Relaxed crystal structures

Cu2SiSeO6 (Immm), relaxed in r2SCAN+rVV10:
{"group": "Immm", "cell": {"a": 2.792, "b": 6.259, "c": 12.189}, "sites": [["Cu", "4i", 0, 0, 0.2404], ["Si", "2b", 0, 0.5, 0.5], ["Se", "2d", 0.5, 0, 0.5], ["O", "4g", 0, 0.1832, 0], ["O", "4j", 0.5, 0, 0.1435], ["O", "4j", 0.5, 0, 0.3425]]}

Cu2SiSeO6 (C2), relaxed in r2SCAN+rVV10:
{"group": "C2", "cell": {"a": 8.473, "b": 4.847, "c": 11.704, "beta": 97.1}, "sites": [["Cu", "4c", 0.4519, 0.824, 0.2348], ["Cu", "4c", 0.1285, 0.8241, 0.2343], ["Si", "4c", 0.2627, 0.2271, 0.075], ["Se", "4c", 0.3182, 0.3362, 0.3984], ["O", "4c", 0.258, 0.5574, 0.0479], ["O", "4c", 0.4359, 0.1463, 0.1431], ["O", "4c", 0.1125, 0.1462, 0.1428], ["O", "4c", 0.3077, 1.0054, 0.3373], ["O", "4c", 0.4632, 0.5056, 0.3392], ["O", "4c", 0.1536, 0.5052, 0.338]]}

Cu2O(SeO3) (P-1), relaxed in r2SCAN+rVV10:
{"group": "P-1", "cell": {"a": 4.83, "b": 5.302, "c": 8.045, "alpha": 99.84, "beta": 91.05, "gamma": 116.96}, "sites": [["Cu", "2i", 0.8949, 0.3639, 0.1456], ["Cu", "2i", 0.5803, 0.736, 0.1449], ["Se", "2i", 0.2869, 0.1275, 0.3719], ["O", "2i", 0.2186, 0.4374, 0.0001], ["O", "2i", 0.9629, 0.083, 0.2437], ["O", "2i", 0.5882, 0.3835, 0.2959], ["O", "2i", 0.3072, 0.8179, 0.2978]]}

Cu2SiSeO6 (P-1), relaxed in r2SCAN+rVV10:
{"group": "P-1", "cell": {"a": 4.978, "b": 5.138, "c": 22.892, "alpha": 93.91, "beta": 88.95, "gamma": 118.94}, "sites": [["Cu", "2i", 0.8774, 0.3343, 0.0514], ["Cu", "2i", 0.5605, 0.7012, 0.0512], ["Cu", "2i", 0.9531, 0.4488, 0.301], ["Cu", "2i", 0.2756, 1.092, 0.3012], ["Si", "2i", 0.651, 0.4709, 0.4191], ["Si", "2i", 0.9888, 0.1493, 0.4185], ["Se", "2i", 0.2329, 0.045, 0.1301], ["Se", "2i", 0.6018, 0.7438, 0.2232], ["O", "2i", 0.2201, 0.4406, 0], ["O", "2i", 0.9307, 0.0299, 0.0887], ["O", "2i", 0.5507, 0.3278, 0.1029], ["O", "2i", 0.2588, 0.7419, 0.1036], ["O", "2i", 0.9239, 0.7556, 0.2578], ["O", "2i", 0.2878, 0.4609, 0.2517], ["O", "2i", 0.5793, 1.0479, 0.2509], ["O", "2i", 0.6167, 0.406, 0.3481], ["O", "2i", -0.0048, 0.1654, 0.3476], ["O", "2i", 0.9047, 0.8161, 0.4343], ["O", "2i", 0.3211, 0.393, 0.4456], ["O", "2i", 0.7484, 0.2456, 0.4462]]}

Cu2SiSeO6 (P1), relaxed in r2SCAN+rVV10:
{"group": "P1", "cell": {"a": 4.852, "b": 5.026, "c": 46.977, "alpha": 89.37, "beta": 90.52, "gamma": 118.84}, "sites": [["Cu", "1a", 0.443, 0.64, 0.1733], ["Cu", "1a", 0.7703, 0.2917, 0.1735], ["Cu", "1a", 0.8305, 0.3009, 0.2996], ["Cu", "1a", 0.1474, 0.9341, 0.2996], ["Cu", "1a", 0.5699, 0.9304, 0.3504], ["Cu", "1a", 0.2535, 0.2968, 0.3505], ["Cu", "1a", -0.0258, 0.6131, 0.4758], ["Cu", "1a", 0.2907, 0.2466, 0.4758], ["Cu", "1a", 0.7145, 0.2425, 0.5266], ["Cu", "1a", 0.3973, 0.6089, 0.5266], ["Cu", "1a", 0.7922, 0.2727, 0.652], ["Cu", "1a", 0.1095, -0.0936, 0.652], ["Cu", "1a", 0.53, -0.0997, 0.7027], ["Cu", "1a", 0.2136, 0.268, 0.7028], ["Cu", "1a", 0.2205, 0.2515, 0.8315], ["Cu", "1a", 0.8968, 0.6023, 0.8316], ["Si", "1a", 0.9252, 0.9267, 0.0217], ["Si", "1a", 0.3918, 0.4379, 0.0598], ["Si", "1a", 0.4982, -0.0286, 0.0967], ["Si", "1a", 0.9987, 0.9691, 0.1344], ["Si", "1a", 0.4527, -0.0772, 0.8707], ["Si", "1a", 0.9565, 0.9206, 0.9084], ["Si", "1a", 0.3901, 0.4544, 0.9452], ["Si", "1a", 0.4412, -0.0346, 0.9834], ["Se", "1a", 0.1179, 0.9628, 0.213], ["Se", "1a", 0.4778, 0.6205, 0.26], ["Se", "1a", 0.9224, 0.6103, 0.39], ["Se", "1a", 0.6217, -0.0668, 0.4362], ["Se", "1a", 0.0668, -0.0772, 0.5662], ["Se", "1a", 0.44, 0.5925, 0.6124], ["Se", "1a", 0.8833, 0.5811, 0.7423], ["Se", "1a", 0.569, -0.0702, 0.792], ["O", "1a", 0.1998, 0.8632, 0.0099], ["O", "1a", 0.6544, 0.6211, 0.0359], ["O", "1a", 0.0686, 0.1957, 0.0448], ["O", "1a", 0.3138, 0.6675, 0.0778], ["O", "1a", 0.5296, 0.2648, 0.0798], ["O", "1a", 0.8352, -0.0006, 0.1049], ["O", "1a", 0.3144, 0.9472, 0.1265], ["O", "1a", 0.7637, 0.6486, 0.1505], ["O", "1a", 0.091, 0.2817, 0.1518], ["O", "1a", 0.7842, 0.9635, 0.1978], ["O", "1a", 0.1332, 0.6619, 0.1983], ["O", "1a", 0.4369, 0.2658, 0.1987], ["O", "1a", 0.1533, 0.3201, 0.2734], ["O", "1a", 0.4529, 0.9201, 0.2732], ["O", "1a", 0.7819, 0.6196, 0.2802], ["O", "1a", 0.9163, 0.0478, 0.325], ["O", "1a", 0.484, 0.1832, 0.325], ["O", "1a", 0.6208, 0.6124, 0.3696], ["O", "1a", 0.2495, 0.9121, 0.3771], ["O", "1a", 0.9484, 0.3122, 0.3767], ["O", "1a", 0.2945, 0.6314, 0.4492], ["O", "1a", 0.5956, 0.2313, 0.4495], ["O", "1a", 0.923, -0.0689, 0.4567], ["O", "1a", 0.0608, 0.3609, 0.5012], ["O", "1a", 0.6278, 0.495, 0.5012], ["O", "1a", 0.765, -0.0762, 0.5457], ["O", "1a", 0.392, 0.2228, 0.5529], ["O", "1a", 0.0932, 0.6228, 0.5533], ["O", "1a", 0.1151, 0.2925, 0.6257], ["O", "1a", 0.4139, 0.8924, 0.6254], ["O", "1a", 0.7426, 0.5915, 0.6328], ["O", "1a", 0.8773, 0.0184, 0.6774], ["O", "1a", 0.4461, 0.1559, 0.6774], ["O", "1a", 0.5764, 0.5829, 0.7227], ["O", "1a", 0.2052, 0.8814, 0.7286], ["O", "1a", 0.906, 0.2815, 0.7289], ["O", "1a", 0.8842, 0.2314, 0.8069], ["O", "1a", 0.585, 0.6271, 0.8068], ["O", "1a", 0.236, -0.0707, 0.8066], ["O", "1a", 0.2296, 0.6107, 0.8532], ["O", "1a", 0.5346, 0.2427, 0.8545], ["O", "1a", 0.7916, -0.0554, 0.8786], ["O", "1a", 0.264, 0.8924, 0.9001], ["O", "1a", 0.6977, 0.6274, 0.9253], ["O", "1a", 0.0796, 0.2248, 0.9273], ["O", "1a", 0.3116, 0.6966, 0.9603], ["O", "1a", 0.4735, 0.2712, 0.9692], ["O", "1a", 0.7812, 0.0287, 0.9951]]}

Cu2SiSeO6 (P-1), relaxed in r2SCAN+rVV10:
{"group": "P-1", "cell": {"a": 4.949, "b": 5.213, "c": 23.171, "alpha": 94.93, "beta": 86.64, "gamma": 118.3}, "sites": [["Cu", "2i", 0.4816, 0.4416, 0.3782], ["Cu", "2i", 0.1656, 0.8102, 0.3779], ["Cu", "2i", 0.7509, 0.7765, 0.2777], ["Cu", "2i", 0.0667, 0.4079, 0.2777], ["Si", "2i", 0.1602, 0.3469, 0.0698], ["Si", "2i", 0.8364, 0.6996, 0.0698], ["Se", "2i", 0.8207, 0.1515, 0.4554], ["Se", "2i", 0.4111, 0.0666, 0.2007], ["O", "2i", 0.1557, 0.311, 0], ["O", "2i", 0.9348, 0.0315, 0.0944], ["O", "2i", 0.5029, 0.4651, 0.0919], ["O", "2i", 0.0684, 0.5962, 0.0919], ["O", "2i", 0.5272, 0.1372, 0.4136], ["O", "2i", 0.7065, 0.0803, 0.2414], ["O", "2i", 0.1415, 0.4305, 0.4289], ["O", "2i", 0.8546, 0.8537, 0.4294], ["O", "2i", 0.0904, 0.787, 0.227], ["O", "2i", 0.3786, 0.3638, 0.227], ["O", "2i", 0.836, 0.5489, 0.3279], ["O", "2i", 0.3963, 0.6691, 0.3279]]}

Cu2SiSeO6 (P21/c), relaxed in r2SCAN+rVV10:
{"group": "P2_1/c", "cell": {"a": 10.647, "b": 8.727, "c": 5.234, "beta": 94.15}, "sites": [["Cu", "4e", 0.2864, 0.6613, 0.389], ["Cu", "4e", 0.2844, 0.0199, 0.3805], ["Si", "4e", 0.5304, 0.8404, 0.2648], ["Se", "4e", 0.0975, 0.4517, 0.2658], ["O", "4e", 0.373, 0.8384, 0.236], ["O", "4e", 0.596, 1.0027, 0.3259], ["O", "4e", 0.5739, 0.7213, 0.4926], ["O", "4e", 0.1342, 0.6289, 0.1437], ["O", "4e", 0.2009, 0.4911, 0.5367], ["O", "4e", 0.1743, 0.3443, 0.0585]]}

CuSeO3 (P-1), relaxed in r2SCAN+rVV10:
{"group": "P-1", "cell": {"a": 4.871, "b": 4.868, "c": 6.983, "alpha": 67.15, "beta": 83.28, "gamma": 115.16}, "sites": [["Cu", "2i", 0.18, 0.3201, 0.0003], ["Se", "2i", 0.408, 0.8206, 0.3206], ["O", "2i", 0.1329, 0.8962, 0.2178], ["O", "2i", 0.7693, 0.2217, 0.1743], ["O", "2i", 0.4571, 0.5724, 0.2197]]}

Cu2SiSeO6 (P-1), relaxed in r2SCAN+rVV10:
{"group": "P-1", "cell": {"a": 4.951, "b": 5.214, "c": 22.876, "alpha": 95.61, "beta": 85.28, "gamma": 118.31}, "sites": [["Cu", "2i", 0.495, 0.4411, 0.3765], ["Cu", "2i", 0.179, 0.8096, 0.3762], ["Cu", "2i", 0.7755, 0.7755, 0.2745], ["Cu", "2i", 0.0912, 0.4069, 0.2745], ["Si", "2i", 0.1413, 0.3478, 0.0708], ["Si", "2i", 0.8168, 0.6992, 0.0708], ["Se", "2i", 0.8256, 0.1512, 0.4547], ["Se", "2i", 0.4438, 0.0653, 0.1965], ["O", "2i", 0.1567, 0.3131, 0], ["O", "2i", 0.0362, 0.0316, 0.0953], ["O", "2i", 0.9006, 0.4641, 0.0933], ["O", "2i", 0.4674, 0.5979, 0.0933], ["O", "2i", 0.5366, 0.1368, 0.4124], ["O", "2i", 0.7361, 0.079, 0.2374], ["O", "2i", 0.1492, 0.4301, 0.4278], ["O", "2i", 0.8623, 0.8534, 0.4284], ["O", "2i", 0.1208, 0.7855, 0.2232], ["O", "2i", 0.4093, 0.3629, 0.2232], ["O", "2i", 0.8547, 0.5478, 0.3255], ["O", "2i", 0.4153, 0.6686, 0.3254]]}

Cu2SiSeO6 (P21/c), relaxed in r2SCAN+rVV10:
{"group": "P2_1/c", "cell": {"a": 10.37, "b": 5.007, "c": 9.39, "beta": 97.4}, "sites": [["Cu", "4e", 0.22, 0.1602, 0.1192], ["Cu", "4e", 0.2269, 0.6556, 0.9452], ["Si", "4e", 0.0017, 0.7443, 0.1485], ["Se", "4e", 0.4095, 0.1573, 0.8319], ["O", "4e", 0.0433, 0.004, 0.7579], ["O", "4e", 0.1195, 0.1478, 0.4655], ["O", "4e", 0.1258, 0.657, 0.5743], ["O", "4e", 0.3149, 0.0458, 0.3074], ["O", "4e", 0.3397, 0.5334, 0.4496], ["O", "4e", 0.3446, 0.0497, 0.6657]]}

Cu2SiSeO6 (P-1), relaxed in HSE06+D3:
{"group": "P-1", "cell": {"a": 4.951, "b": 5.226, "c": 22.91, "alpha": 95.71, "beta": 85.02, "gamma": 118.27}, "sites": [["Cu", "2i", 0.4983, 0.4457, 0.3774], ["Cu", "2i", 0.1782, 0.8056, 0.3769], ["Cu", "2i", 0.7629, 0.7708, 0.2746], ["Cu", "2i", 0.0829, 0.4107, 0.2747], ["Si", "2i", 0.1396, 0.3472, 0.0705], ["Si", "2i", 0.8157, 0.6994, 0.0705], ["Se", "2i", 0.8232, 0.1506, 0.4548], ["Se", "2i", 0.4365, 0.0652, 0.1972], ["O", "2i", 0.1561, 0.3121, 0], ["O", "2i", 0.0305, 0.0313, 0.0949], ["O", "2i", 0.9027, 0.4676, 0.0929], ["O", "2i", 0.4657, 0.5938, 0.0929], ["O", "2i", 0.5444, 0.1364, 0.4117], ["O", "2i", 0.7197, 0.079, 0.2388], ["O", "2i", 0.1477, 0.4259, 0.4291], ["O", "2i", 0.8653, 0.8581, 0.4293], ["O", "2i", 0.1134, 0.7896, 0.2232], ["O", "2i", 0.3973, 0.3579, 0.2232], ["O", "2i", 0.8539, 0.5554, 0.3259], ["O", "2i", 0.4067, 0.6604, 0.3259]]}

Cu2SiSeO6 (P21/c), relaxed in HSE06+D3:
{"group": "P2_1/c", "cell": {"a": 10.39, "b": 5.002, "c": 9.373, "beta": 97.7}, "sites": [["Cu", "4e", 0.2201, 0.1602, 0.1197], ["Cu", "4e", 0.227, 0.6556, 0.9477], ["Si", "4e", 0.002, 0.743, 0.1484], ["Se", "4e", 0.4081, 0.1584, 0.8332], ["O", "4e", 0.043, 0.0056, 0.7581], ["O", "4e", 0.1188, 0.1474, 0.4656], ["O", "4e", 0.1264, 0.6582, 0.577], ["O", "4e", 0.3164, 0.0488, 0.3109], ["O", "4e", 0.3381, 0.5308, 0.4492], ["O", "4e", 0.3455, 0.0503, 0.6677]]}
